Relaxed crystal structures

Ba15MoP48 (P1), relaxed in r2SCAN+rVV10:
{"group": "P1", "cell": {"a": 11.923, "b": 11.889, "c": 12.896, "alpha": 68.49, "beta": 111.8, "gamma": 98.41}, "sites": [["Mo", "1a", 0.1723, 0.8271, 0.0637], ["Ba", "1a", 0.7995, 0.0902, 0.9475], ["Ba", "1a", 0.4059, 0.2063, 0.6931], ["Ba", "1a", 0.5996, 0.7941, 0.3035], ["Ba", "1a", 0.7063, 0.4033, 0.5562], ["Ba", "1a", 0.2934, 0.5956, 0.4426], ["Ba", "1a", 0.9011, 0.7055, 0.1979], ["Ba", "1a", 0.1003, 0.2968, 0.8115], ["Ba", "1a", 0.7057, 0.4053, 0.0567], ["Ba", "1a", 0.2891, 0.5983, 0.9441], ["Ba", "1a", 0.9009, 0.712, 0.6946], ["Ba", "1a", 0.0895, 0.2839, 0.3067], ["Ba", "1a", 0.2052, 0.9032, 0.5542], ["Ba", "1a", 0.7918, 0.0925, 0.4464], ["Ba", "1a", 0.4035, 0.2046, 0.1879], ["Ba", "1a", 0.5814, 0.7896, 0.8009], ["P", "1a", 0.6445, 0.0954, 0.1746], ["P", "1a", 0.3586, 0.9025, 0.838], ["P", "1a", 0.5912, 0.6364, 0.0734], ["P", "1a", 0.408, 0.3675, 0.9208], ["P", "1a", 0.3666, 0.1787, 0.9362], ["P", "1a", 0.6406, 0.8248, 0.0566], ["P", "1a", 0.1801, 0.869, 0.8551], ["P", "1a", 0.8335, 0.1353, 0.1918], ["P", "1a", 0.5426, 0.0952, 0.9919], ["P", "1a", 0.4676, 0.9081, 0.0145], ["P", "1a", 0.0919, 0.0479, 0.7659], ["P", "1a", 0.9124, 0.9579, 0.2418], ["P", "1a", 0.1361, 0.598, 0.6752], ["P", "1a", 0.8642, 0.4039, 0.3292], ["P", "1a", 0.0946, 0.1274, 0.5827], ["P", "1a", 0.9115, 0.8619, 0.4246], ["P", "1a", 0.8643, 0.6731, 0.4437], ["P", "1a", 0.1389, 0.3177, 0.5624], ["P", "1a", 0.6753, 0.3624, 0.3117], ["P", "1a", 0.3234, 0.6406, 0.6881], ["P", "1a", 0.0391, 0.5906, 0.4952], ["P", "1a", 0.9651, 0.4019, 0.5122], ["P", "1a", 0.5918, 0.5388, 0.2557], ["P", "1a", 0.4079, 0.4661, 0.7396], ["P", "1a", 0.1271, 0.6124, 0.1574], ["P", "1a", 0.8625, 0.4053, 0.8266], ["P", "1a", 0.099, 0.1402, 0.0724], ["P", "1a", 0.9574, 0.8629, 0.9517], ["P", "1a", 0.8654, 0.6875, 0.9427], ["P", "1a", 0.1347, 0.327, 0.066], ["P", "1a", 0.6746, 0.3604, 0.8106], ["P", "1a", 0.3174, 0.644, 0.1904], ["P", "1a", 0.0272, 0.5911, 0.9813], ["P", "1a", 0.9563, 0.4048, 0.0091], ["P", "1a", 0.5954, 0.5378, 0.7568], ["P", "1a", 0.4051, 0.4655, 0.2323], ["P", "1a", 0.6281, 0.086, 0.6725], ["P", "1a", 0.3754, 0.91, 0.3084], ["P", "1a", 0.5938, 0.6358, 0.5744], ["P", "1a", 0.402, 0.3683, 0.4139], ["P", "1a", 0.3581, 0.1791, 0.4322], ["P", "1a", 0.6317, 0.8244, 0.5598], ["P", "1a", 0.1841, 0.8593, 0.258], ["P", "1a", 0.8169, 0.1332, 0.6916], ["P", "1a", 0.5308, 0.0905, 0.4877], ["P", "1a", 0.452, 0.905, 0.4953], ["P", "1a", 0.1034, 0.0215, 0.2499], ["P", "1a", 0.9116, 0.9637, 0.7514]]}

Ba15MoP48 (P1), relaxed in r2SCANh:
{"group": "P1", "cell": {"a": 11.988, "b": 11.947, "c": 12.963, "alpha": 68.63, "beta": 111.68, "gamma": 97.78}, "sites": [["Mo", "1a", 0.1708, 0.8276, 0.0624], ["Ba", "1a", 0.8008, 0.0932, 0.9465], ["Ba", "1a", 0.404, 0.2053, 0.6926], ["Ba", "1a", 0.6012, 0.7957, 0.3039], ["Ba", "1a", 0.7062, 0.4011, 0.5576], ["Ba", "1a", 0.2948, 0.5975, 0.4414], ["Ba", "1a", 0.9, 0.7055, 0.1964], ["Ba", "1a", 0.1043, 0.2968, 0.8138], ["Ba", "1a", 0.7054, 0.4027, 0.0583], ["Ba", "1a", 0.2896, 0.6011, 0.9434], ["Ba", "1a", 0.8977, 0.7108, 0.6931], ["Ba", "1a", 0.0911, 0.2846, 0.3082], ["Ba", "1a", 0.2043, 0.9008, 0.5554], ["Ba", "1a", 0.792, 0.0943, 0.4454], ["Ba", "1a", 0.4009, 0.2052, 0.1868], ["Ba", "1a", 0.5812, 0.7891, 0.8018], ["P", "1a", 0.6459, 0.0951, 0.1737], ["P", "1a", 0.3589, 0.9032, 0.8405], ["P", "1a", 0.5908, 0.6363, 0.075], ["P", "1a", 0.4101, 0.3684, 0.9195], ["P", "1a", 0.3706, 0.1811, 0.9362], ["P", "1a", 0.6399, 0.8231, 0.0569], ["P", "1a", 0.1811, 0.8707, 0.8554], ["P", "1a", 0.8335, 0.134, 0.1917], ["P", "1a", 0.5444, 0.0945, 0.992], ["P", "1a", 0.4695, 0.9095, 0.0151], ["P", "1a", 0.0905, 0.0475, 0.7662], ["P", "1a", 0.9141, 0.9582, 0.2411], ["P", "1a", 0.1365, 0.5968, 0.674], ["P", "1a", 0.8647, 0.4047, 0.3314], ["P", "1a", 0.0941, 0.1271, 0.5846], ["P", "1a", 0.9134, 0.8622, 0.4228], ["P", "1a", 0.8668, 0.6752, 0.4423], ["P", "1a", 0.1372, 0.3159, 0.5635], ["P", "1a", 0.6774, 0.3645, 0.3129], ["P", "1a", 0.322, 0.639, 0.6872], ["P", "1a", 0.0395, 0.5891, 0.4951], ["P", "1a", 0.9654, 0.403, 0.5132], ["P", "1a", 0.591, 0.5394, 0.256], ["P", "1a", 0.4093, 0.4664, 0.7392], ["P", "1a", 0.1275, 0.6141, 0.1543], ["P", "1a", 0.8631, 0.4062, 0.8283], ["P", "1a", 0.0976, 0.1415, 0.0736], ["P", "1a", 0.9567, 0.8633, 0.9486], ["P", "1a", 0.8671, 0.6897, 0.9418], ["P", "1a", 0.1328, 0.3265, 0.067], ["P", "1a", 0.6768, 0.3625, 0.8116], ["P", "1a", 0.3165, 0.6435, 0.1893], ["P", "1a", 0.0272, 0.5918, 0.9799], ["P", "1a", 0.9565, 0.4077, 0.0093], ["P", "1a", 0.5943, 0.5377, 0.757], ["P", "1a", 0.4063, 0.4673, 0.2322], ["P", "1a", 0.6271, 0.0843, 0.6703], ["P", "1a", 0.3755, 0.9114, 0.3095], ["P", "1a", 0.5929, 0.6358, 0.5758], ["P", "1a", 0.4033, 0.3689, 0.4128], ["P", "1a", 0.3599, 0.1815, 0.4313], ["P", "1a", 0.6295, 0.8231, 0.5607], ["P", "1a", 0.186, 0.8613, 0.2595], ["P", "1a", 0.8142, 0.1305, 0.6909], ["P", "1a", 0.5302, 0.0897, 0.4866], ["P", "1a", 0.4517, 0.9066, 0.4951], ["P", "1a", 0.1027, 0.0218, 0.25], ["P", "1a", 0.9129, 0.9632, 0.7509]]}

Ba15FeP48 (P1), relaxed in r2SCAN+rVV10:
{"group": "P1", "cell": {"a": 11.93, "b": 11.916, "c": 12.882, "alpha": 68.51, "beta": 111.81, "gamma": 98.72}, "sites": [["Fe", "1a", 0.1405, 0.833, 0.0604], ["Ba", "1a", 0.7946, 0.0938, 0.9458], ["Ba", "1a", 0.4044, 0.2056, 0.6959], ["Ba", "1a", 0.598, 0.7924, 0.3036], ["Ba", "1a", 0.7066, 0.4047, 0.5567], ["Ba", "1a", 0.295, 0.5967, 0.4379], ["Ba", "1a", 0.9004, 0.7046, 0.1968], ["Ba", "1a", 0.0993, 0.2982, 0.8122], ["Ba", "1a", 0.7057, 0.4051, 0.0576], ["Ba", "1a", 0.2914, 0.5951, 0.9427], ["Ba", "1a", 0.9007, 0.7141, 0.6931], ["Ba", "1a", 0.09, 0.2851, 0.3078], ["Ba", "1a", 0.2055, 0.9043, 0.5592], ["Ba", "1a", 0.789, 0.0924, 0.4455], ["Ba", "1a", 0.4028, 0.2048, 0.1894], ["Ba", "1a", 0.5833, 0.7905, 0.8036], ["P", "1a", 0.6439, 0.0955, 0.1751], ["P", "1a", 0.3535, 0.8995, 0.8446], ["P", "1a", 0.5929, 0.6354, 0.0761], ["P", "1a", 0.4084, 0.3672, 0.9205], ["P", "1a", 0.3655, 0.1783, 0.9383], ["P", "1a", 0.6397, 0.8246, 0.0578], ["P", "1a", 0.1756, 0.8697, 0.8631], ["P", "1a", 0.8331, 0.1353, 0.1923], ["P", "1a", 0.541, 0.0948, 0.9927], ["P", "1a", 0.4674, 0.9066, 0.0193], ["P", "1a", 0.0901, 0.049, 0.7694], ["P", "1a", 0.9117, 0.9585, 0.2413], ["P", "1a", 0.1363, 0.5995, 0.6733], ["P", "1a", 0.8646, 0.4032, 0.3302], ["P", "1a", 0.0925, 0.1271, 0.5857], ["P", "1a", 0.9118, 0.862, 0.4244], ["P", "1a", 0.865, 0.6733, 0.4428], ["P", "1a", 0.1381, 0.3176, 0.564], ["P", "1a", 0.6759, 0.3611, 0.3129], ["P", "1a", 0.3236, 0.6408, 0.6849], ["P", "1a", 0.0396, 0.5915, 0.4935], ["P", "1a", 0.965, 0.4028, 0.5128], ["P", "1a", 0.5928, 0.5361, 0.2583], ["P", "1a", 0.4066, 0.4659, 0.7381], ["P", "1a", 0.1372, 0.6117, 0.1569], ["P", "1a", 0.8631, 0.4087, 0.8276], ["P", "1a", 0.0971, 0.1431, 0.0737], ["P", "1a", 0.9297, 0.8659, 0.9384], ["P", "1a", 0.8631, 0.6836, 0.9409], ["P", "1a", 0.135, 0.3292, 0.0664], ["P", "1a", 0.6751, 0.363, 0.8112], ["P", "1a", 0.3296, 0.6418, 0.1828], ["P", "1a", 0.031, 0.5952, 0.9804], ["P", "1a", 0.9582, 0.4092, 0.0103], ["P", "1a", 0.5939, 0.5387, 0.7565], ["P", "1a", 0.4053, 0.461, 0.2399], ["P", "1a", 0.6261, 0.0866, 0.6724], ["P", "1a", 0.3743, 0.91, 0.3086], ["P", "1a", 0.5941, 0.6365, 0.5745], ["P", "1a", 0.4034, 0.3639, 0.4217], ["P", "1a", 0.3563, 0.1763, 0.4355], ["P", "1a", 0.6292, 0.8253, 0.5595], ["P", "1a", 0.1807, 0.8668, 0.255], ["P", "1a", 0.8138, 0.1364, 0.6893], ["P", "1a", 0.5284, 0.0895, 0.4884], ["P", "1a", 0.4491, 0.904, 0.4961], ["P", "1a", 0.1021, 0.0255, 0.252], ["P", "1a", 0.9075, 0.9673, 0.7479]]}

Ba15FeP48 (P1), relaxed in r2SCANh:
{"group": "P1", "cell": {"a": 11.996, "b": 11.977, "c": 12.953, "alpha": 68.67, "beta": 111.76, "gamma": 98.23}, "sites": [["Fe", "1a", 0.1397, 0.8356, 0.0589], ["Ba", "1a", 0.795, 0.0969, 0.9443], ["Ba", "1a", 0.4022, 0.2049, 0.6945], ["Ba", "1a", 0.5977, 0.7927, 0.3037], ["Ba", "1a", 0.7064, 0.4026, 0.5574], ["Ba", "1a", 0.2956, 0.5979, 0.4371], ["Ba", "1a", 0.8981, 0.7041, 0.196], ["Ba", "1a", 0.1027, 0.2977, 0.8137], ["Ba", "1a", 0.7055, 0.4021, 0.0587], ["Ba", "1a", 0.2919, 0.5974, 0.9418], ["Ba", "1a", 0.898, 0.7131, 0.692], ["Ba", "1a", 0.0914, 0.2842, 0.3086], ["Ba", "1a", 0.2046, 0.9013, 0.5601], ["Ba", "1a", 0.7888, 0.0941, 0.444], ["Ba", "1a", 0.3998, 0.2036, 0.1882], ["Ba", "1a", 0.5844, 0.7893, 0.8048], ["P", "1a", 0.644, 0.094, 0.1743], ["P", "1a", 0.3538, 0.9002, 0.8452], ["P", "1a", 0.5923, 0.6345, 0.0777], ["P", "1a", 0.4102, 0.3675, 0.9191], ["P", "1a", 0.3685, 0.1802, 0.9373], ["P", "1a", 0.6378, 0.8224, 0.0586], ["P", "1a", 0.176, 0.871, 0.8597], ["P", "1a", 0.8317, 0.1334, 0.1921], ["P", "1a", 0.5418, 0.0934, 0.9926], ["P", "1a", 0.4677, 0.9077, 0.0188], ["P", "1a", 0.0888, 0.0485, 0.7688], ["P", "1a", 0.9123, 0.9585, 0.2406], ["P", "1a", 0.1367, 0.5976, 0.6722], ["P", "1a", 0.8651, 0.4042, 0.3314], ["P", "1a", 0.0911, 0.1268, 0.5866], ["P", "1a", 0.913, 0.8618, 0.4228], ["P", "1a", 0.8669, 0.6748, 0.4419], ["P", "1a", 0.136, 0.3156, 0.5643], ["P", "1a", 0.678, 0.3626, 0.3133], ["P", "1a", 0.3226, 0.6385, 0.6845], ["P", "1a", 0.0396, 0.5896, 0.4934], ["P", "1a", 0.9651, 0.4035, 0.5131], ["P", "1a", 0.592, 0.5353, 0.2588], ["P", "1a", 0.408, 0.4656, 0.7377], ["P", "1a", 0.1389, 0.6125, 0.1553], ["P", "1a", 0.8638, 0.4103, 0.8287], ["P", "1a", 0.0947, 0.144, 0.0745], ["P", "1a", 0.9268, 0.8668, 0.935], ["P", "1a", 0.8654, 0.6849, 0.9407], ["P", "1a", 0.1331, 0.3285, 0.0669], ["P", "1a", 0.6774, 0.3651, 0.8116], ["P", "1a", 0.3303, 0.6383, 0.1833], ["P", "1a", 0.0321, 0.5957, 0.9802], ["P", "1a", 0.9589, 0.4119, 0.01], ["P", "1a", 0.5929, 0.5385, 0.7566], ["P", "1a", 0.407, 0.4596, 0.2399], ["P", "1a", 0.6258, 0.0846, 0.6711], ["P", "1a", 0.3735, 0.9107, 0.3106], ["P", "1a", 0.5929, 0.6361, 0.5756], ["P", "1a", 0.4045, 0.3632, 0.4203], ["P", "1a", 0.3581, 0.1772, 0.4349], ["P", "1a", 0.6274, 0.8234, 0.56], ["P", "1a", 0.1815, 0.8681, 0.2596], ["P", "1a", 0.8116, 0.1344, 0.6882], ["P", "1a", 0.5282, 0.088, 0.4881], ["P", "1a", 0.4495, 0.9048, 0.4969], ["P", "1a", 0.0999, 0.0266, 0.2519], ["P", "1a", 0.9081, 0.9676, 0.7471]]}

Ba15MnP48 (P1), relaxed in r2SCAN+rVV10:
{"group": "P1", "cell": {"a": 11.926, "b": 11.917, "c": 12.896, "alpha": 68.59, "beta": 111.71, "gamma": 98.55}, "sites": [["Mn", "1a", 0.1525, 0.8323, 0.0581], ["Ba", "1a", 0.795, 0.0941, 0.945], ["Ba", "1a", 0.4053, 0.2058, 0.6951], ["Ba", "1a", 0.5973, 0.7927, 0.3044], ["Ba", "1a", 0.7074, 0.4048, 0.5566], ["Ba", "1a", 0.2953, 0.5953, 0.4408], ["Ba", "1a", 0.9005, 0.7043, 0.197], ["Ba", "1a", 0.0995, 0.2964, 0.8114], ["Ba", "1a", 0.7064, 0.4046, 0.0575], ["Ba", "1a", 0.2919, 0.5943, 0.9432], ["Ba", "1a", 0.9028, 0.7124, 0.6935], ["Ba", "1a", 0.0913, 0.2848, 0.3071], ["Ba", "1a", 0.2055, 0.9028, 0.5567], ["Ba", "1a", 0.7899, 0.0927, 0.4444], ["Ba", "1a", 0.4031, 0.2044, 0.1894], ["Ba", "1a", 0.5857, 0.7908, 0.8044], ["P", "1a", 0.6434, 0.0948, 0.1745], ["P", "1a", 0.3583, 0.9005, 0.8408], ["P", "1a", 0.5929, 0.6354, 0.0767], ["P", "1a", 0.409, 0.367, 0.9206], ["P", "1a", 0.3658, 0.1785, 0.9377], ["P", "1a", 0.6396, 0.8242, 0.0594], ["P", "1a", 0.1779, 0.8686, 0.8512], ["P", "1a", 0.8323, 0.135, 0.1913], ["P", "1a", 0.541, 0.0943, 0.9923], ["P", "1a", 0.4664, 0.907, 0.0172], ["P", "1a", 0.0926, 0.0479, 0.7667], ["P", "1a", 0.9123, 0.9584, 0.2411], ["P", "1a", 0.1364, 0.5977, 0.6735], ["P", "1a", 0.8645, 0.4036, 0.3294], ["P", "1a", 0.0929, 0.1279, 0.583], ["P", "1a", 0.911, 0.8621, 0.4235], ["P", "1a", 0.8649, 0.6735, 0.4422], ["P", "1a", 0.138, 0.3178, 0.5627], ["P", "1a", 0.676, 0.3615, 0.3126], ["P", "1a", 0.3239, 0.6399, 0.6862], ["P", "1a", 0.0396, 0.5908, 0.4936], ["P", "1a", 0.9648, 0.4028, 0.5119], ["P", "1a", 0.5927, 0.5366, 0.2585], ["P", "1a", 0.4073, 0.4653, 0.7386], ["P", "1a", 0.1346, 0.6009, 0.1634], ["P", "1a", 0.8635, 0.4081, 0.8265], ["P", "1a", 0.0974, 0.1408, 0.0735], ["P", "1a", 0.9251, 0.8654, 0.9348], ["P", "1a", 0.8625, 0.6819, 0.9401], ["P", "1a", 0.1355, 0.3272, 0.0651], ["P", "1a", 0.6758, 0.3627, 0.8111], ["P", "1a", 0.3252, 0.6405, 0.1842], ["P", "1a", 0.0316, 0.5936, 0.9835], ["P", "1a", 0.9589, 0.4079, 0.0087], ["P", "1a", 0.5943, 0.5385, 0.757], ["P", "1a", 0.4057, 0.4614, 0.2398], ["P", "1a", 0.6295, 0.0879, 0.6729], ["P", "1a", 0.3757, 0.9103, 0.3133], ["P", "1a", 0.595, 0.6364, 0.5755], ["P", "1a", 0.4048, 0.3643, 0.4214], ["P", "1a", 0.3588, 0.1766, 0.4358], ["P", "1a", 0.633, 0.8245, 0.5616], ["P", "1a", 0.1834, 0.8652, 0.2654], ["P", "1a", 0.8171, 0.1367, 0.6891], ["P", "1a", 0.5315, 0.0899, 0.4895], ["P", "1a", 0.4538, 0.9043, 0.5002], ["P", "1a", 0.1019, 0.0272, 0.2524], ["P", "1a", 0.9095, 0.9667, 0.7471]]}

Ba15CrP48 (P1), relaxed in r2SCAN+rVV10:
{"group": "P1", "cell": {"a": 11.924, "b": 11.908, "c": 12.89, "alpha": 68.57, "beta": 111.91, "gamma": 99}, "sites": [["Cr", "1a", 0.1574, 0.8427, 0.0581], ["Ba", "1a", 0.7923, 0.0945, 0.9449], ["Ba", "1a", 0.4039, 0.2058, 0.6944], ["Ba", "1a", 0.5951, 0.7918, 0.3034], ["Ba", "1a", 0.7063, 0.4055, 0.5557], ["Ba", "1a", 0.2939, 0.5959, 0.4387], ["Ba", "1a", 0.9011, 0.7058, 0.1972], ["Ba", "1a", 0.0975, 0.2964, 0.811], ["Ba", "1a", 0.7061, 0.4053, 0.0569], ["Ba", "1a", 0.2918, 0.5924, 0.9439], ["Ba", "1a", 0.9022, 0.7138, 0.6941], ["Ba", "1a", 0.091, 0.2868, 0.3067], ["Ba", "1a", 0.2043, 0.9034, 0.5554], ["Ba", "1a", 0.7889, 0.0931, 0.4445], ["Ba", "1a", 0.4012, 0.2038, 0.1885], ["Ba", "1a", 0.5838, 0.7905, 0.8032], ["P", "1a", 0.6405, 0.0949, 0.1738], ["P", "1a", 0.353, 0.8981, 0.8405], ["P", "1a", 0.5929, 0.6352, 0.0757], ["P", "1a", 0.4079, 0.3665, 0.9203], ["P", "1a", 0.3631, 0.1779, 0.9364], ["P", "1a", 0.6358, 0.8249, 0.0579], ["P", "1a", 0.1713, 0.8668, 0.8503], ["P", "1a", 0.83, 0.1359, 0.1913], ["P", "1a", 0.5379, 0.094, 0.9914], ["P", "1a", 0.4617, 0.9065, 0.0163], ["P", "1a", 0.0903, 0.0477, 0.766], ["P", "1a", 0.9087, 0.9596, 0.2408], ["P", "1a", 0.136, 0.5984, 0.6738], ["P", "1a", 0.8659, 0.4039, 0.329], ["P", "1a", 0.093, 0.1286, 0.583], ["P", "1a", 0.9097, 0.8624, 0.424], ["P", "1a", 0.864, 0.6732, 0.4426], ["P", "1a", 0.1384, 0.319, 0.5634], ["P", "1a", 0.6769, 0.361, 0.3118], ["P", "1a", 0.3238, 0.64, 0.686], ["P", "1a", 0.039, 0.5916, 0.4937], ["P", "1a", 0.9647, 0.4028, 0.5118], ["P", "1a", 0.5944, 0.5353, 0.2584], ["P", "1a", 0.4065, 0.4654, 0.7383], ["P", "1a", 0.1409, 0.6073, 0.162], ["P", "1a", 0.8634, 0.4101, 0.8271], ["P", "1a", 0.0936, 0.1423, 0.0718], ["P", "1a", 0.9307, 0.8707, 0.9373], ["P", "1a", 0.8668, 0.6866, 0.9424], ["P", "1a", 0.1348, 0.3287, 0.0652], ["P", "1a", 0.6752, 0.3633, 0.8107], ["P", "1a", 0.3322, 0.6403, 0.1849], ["P", "1a", 0.0347, 0.5971, 0.9837], ["P", "1a", 0.9592, 0.411, 0.0096], ["P", "1a", 0.5943, 0.5387, 0.7567], ["P", "1a", 0.4073, 0.4591, 0.2402], ["P", "1a", 0.6263, 0.0873, 0.6716], ["P", "1a", 0.3696, 0.9087, 0.3081], ["P", "1a", 0.5937, 0.6361, 0.5746], ["P", "1a", 0.4038, 0.3634, 0.421], ["P", "1a", 0.3566, 0.1753, 0.4351], ["P", "1a", 0.6297, 0.8252, 0.5588], ["P", "1a", 0.176, 0.8644, 0.2628], ["P", "1a", 0.8144, 0.138, 0.6887], ["P", "1a", 0.5289, 0.0896, 0.4877], ["P", "1a", 0.4498, 0.9034, 0.4957], ["P", "1a", 0.0987, 0.028, 0.2507], ["P", "1a", 0.9061, 0.9684, 0.7472]]}

Ba15VP48 (P1), relaxed in r2SCAN+rVV10:
{"group": "P1", "cell": {"a": 11.92, "b": 11.901, "c": 12.898, "alpha": 68.56, "beta": 111.75, "gamma": 98.6}, "sites": [["V", "1a", 0.1643, 0.8357, 0.062], ["Ba", "1a", 0.7951, 0.0927, 0.946], ["Ba", "1a", 0.405, 0.2051, 0.6949], ["Ba", "1a", 0.5965, 0.7934, 0.3039], ["Ba", "1a", 0.7073, 0.4047, 0.5568], ["Ba", "1a", 0.294, 0.5955, 0.4397], ["Ba", "1a", 0.9007, 0.7056, 0.1971], ["Ba", "1a", 0.0986, 0.2952, 0.811], ["Ba", "1a", 0.7063, 0.4049, 0.0571], ["Ba", "1a", 0.2909, 0.5938, 0.9425], ["Ba", "1a", 0.9027, 0.7128, 0.6938], ["Ba", "1a", 0.0907, 0.2853, 0.3067], ["Ba", "1a", 0.2047, 0.902, 0.5557], ["Ba", "1a", 0.7902, 0.0925, 0.4456], ["Ba", "1a", 0.4027, 0.2044, 0.1892], ["Ba", "1a", 0.5841, 0.7899, 0.8032], ["P", "1a", 0.642, 0.0948, 0.1746], ["P", "1a", 0.3578, 0.9001, 0.8383], ["P", "1a", 0.592, 0.6352, 0.0758], ["P", "1a", 0.4085, 0.3668, 0.9206], ["P", "1a", 0.365, 0.1781, 0.9373], ["P", "1a", 0.6379, 0.8242, 0.0586], ["P", "1a", 0.1766, 0.8658, 0.8479], ["P", "1a", 0.831, 0.1355, 0.1916], ["P", "1a", 0.54, 0.0941, 0.9922], ["P", "1a", 0.464, 0.9072, 0.015], ["P", "1a", 0.0932, 0.046, 0.7663], ["P", "1a", 0.9105, 0.9589, 0.2415], ["P", "1a", 0.1359, 0.5969, 0.6734], ["P", "1a", 0.8642, 0.4036, 0.329], ["P", "1a", 0.0931, 0.1279, 0.5825], ["P", "1a", 0.9099, 0.862, 0.424], ["P", "1a", 0.864, 0.6732, 0.4424], ["P", "1a", 0.1379, 0.318, 0.5625], ["P", "1a", 0.6754, 0.3615, 0.3122], ["P", "1a", 0.3234, 0.6394, 0.6856], ["P", "1a", 0.0387, 0.5905, 0.4934], ["P", "1a", 0.9642, 0.4022, 0.5117], ["P", "1a", 0.5931, 0.5372, 0.2582], ["P", "1a", 0.4073, 0.4648, 0.7388], ["P", "1a", 0.1335, 0.6079, 0.1589], ["P", "1a", 0.8633, 0.4076, 0.8267], ["P", "1a", 0.0964, 0.1396, 0.0733], ["P", "1a", 0.9383, 0.8665, 0.9422], ["P", "1a", 0.8654, 0.6853, 0.9416], ["P", "1a", 0.1353, 0.3266, 0.0651], ["P", "1a", 0.6755, 0.3618, 0.8111], ["P", "1a", 0.3236, 0.6409, 0.1821], ["P", "1a", 0.0314, 0.5941, 0.9814], ["P", "1a", 0.9587, 0.4079, 0.0088], ["P", "1a", 0.5946, 0.5379, 0.7568], ["P", "1a", 0.406, 0.4624, 0.2404], ["P", "1a", 0.6292, 0.0869, 0.6733], ["P", "1a", 0.3727, 0.9098, 0.3121], ["P", "1a", 0.5939, 0.6359, 0.5748], ["P", "1a", 0.4051, 0.3647, 0.4221], ["P", "1a", 0.3587, 0.1771, 0.4352], ["P", "1a", 0.6324, 0.8243, 0.5608], ["P", "1a", 0.1807, 0.8629, 0.2675], ["P", "1a", 0.8173, 0.1361, 0.6906], ["P", "1a", 0.5314, 0.09, 0.4894], ["P", "1a", 0.4533, 0.9043, 0.4991], ["P", "1a", 0.1004, 0.0268, 0.2522], ["P", "1a", 0.9102, 0.966, 0.7503]]}

Ba15TiP48 (P1), relaxed in r2SCAN+rVV10:
{"group": "P1", "cell": {"a": 11.908, "b": 11.903, "c": 12.914, "alpha": 68.51, "beta": 111.69, "gamma": 98.41}, "sites": [["Ti", "1a", 0.1809, 0.8267, 0.0635], ["Ba", "1a", 0.7969, 0.0918, 0.946], ["Ba", "1a", 0.4059, 0.2066, 0.6934], ["Ba", "1a", 0.5981, 0.7947, 0.3055], ["Ba", "1a", 0.7073, 0.4048, 0.5563], ["Ba", "1a", 0.2934, 0.5951, 0.4442], ["Ba", "1a", 0.9016, 0.7071, 0.1962], ["Ba", "1a", 0.0985, 0.2935, 0.8102], ["Ba", "1a", 0.7065, 0.4053, 0.057], ["Ba", "1a", 0.2903, 0.5947, 0.9421], ["Ba", "1a", 0.9041, 0.7114, 0.6953], ["Ba", "1a", 0.0909, 0.2859, 0.3059], ["Ba", "1a", 0.205, 0.9024, 0.554], ["Ba", "1a", 0.7916, 0.0936, 0.4452], ["Ba", "1a", 0.4026, 0.2041, 0.1885], ["Ba", "1a", 0.5863, 0.7909, 0.8036], ["P", "1a", 0.6419, 0.095, 0.1742], ["P", "1a", 0.3615, 0.9031, 0.8347], ["P", "1a", 0.5911, 0.637, 0.0748], ["P", "1a", 0.4085, 0.3674, 0.9207], ["P", "1a", 0.3652, 0.1793, 0.9362], ["P", "1a", 0.6372, 0.8251, 0.0597], ["P", "1a", 0.1797, 0.866, 0.8422], ["P", "1a", 0.8307, 0.1358, 0.1905], ["P", "1a", 0.54, 0.094, 0.9922], ["P", "1a", 0.462, 0.9081, 0.013], ["P", "1a", 0.0944, 0.045, 0.7639], ["P", "1a", 0.9112, 0.9592, 0.2418], ["P", "1a", 0.1358, 0.596, 0.6741], ["P", "1a", 0.8636, 0.4055, 0.328], ["P", "1a", 0.0937, 0.1292, 0.5802], ["P", "1a", 0.9098, 0.8626, 0.4239], ["P", "1a", 0.8637, 0.674, 0.4422], ["P", "1a", 0.1381, 0.3188, 0.5613], ["P", "1a", 0.6749, 0.363, 0.3116], ["P", "1a", 0.3234, 0.64, 0.6875], ["P", "1a", 0.0385, 0.591, 0.4938], ["P", "1a", 0.9641, 0.4031, 0.5107], ["P", "1a", 0.5915, 0.5392, 0.2565], ["P", "1a", 0.4081, 0.4657, 0.7397], ["P", "1a", 0.1283, 0.5987, 0.1672], ["P", "1a", 0.8633, 0.4068, 0.8257], ["P", "1a", 0.0977, 0.138, 0.0733], ["P", "1a", 0.945, 0.8641, 0.9425], ["P", "1a", 0.8654, 0.685, 0.9417], ["P", "1a", 0.1349, 0.3253, 0.0637], ["P", "1a", 0.6754, 0.3617, 0.8107], ["P", "1a", 0.3174, 0.6407, 0.1887], ["P", "1a", 0.0318, 0.5916, 0.9869], ["P", "1a", 0.9578, 0.4058, 0.0078], ["P", "1a", 0.5953, 0.5383, 0.7576], ["P", "1a", 0.405, 0.4644, 0.2343], ["P", "1a", 0.6315, 0.0887, 0.6734], ["P", "1a", 0.3748, 0.9106, 0.3151], ["P", "1a", 0.5947, 0.6367, 0.5758], ["P", "1a", 0.4035, 0.3679, 0.4161], ["P", "1a", 0.3601, 0.1791, 0.434], ["P", "1a", 0.6353, 0.8246, 0.5625], ["P", "1a", 0.184, 0.862, 0.2722], ["P", "1a", 0.8199, 0.1356, 0.6909], ["P", "1a", 0.5337, 0.0918, 0.4897], ["P", "1a", 0.4566, 0.906, 0.5014], ["P", "1a", 0.1012, 0.0267, 0.2524], ["P", "1a", 0.9119, 0.9646, 0.7494]]}
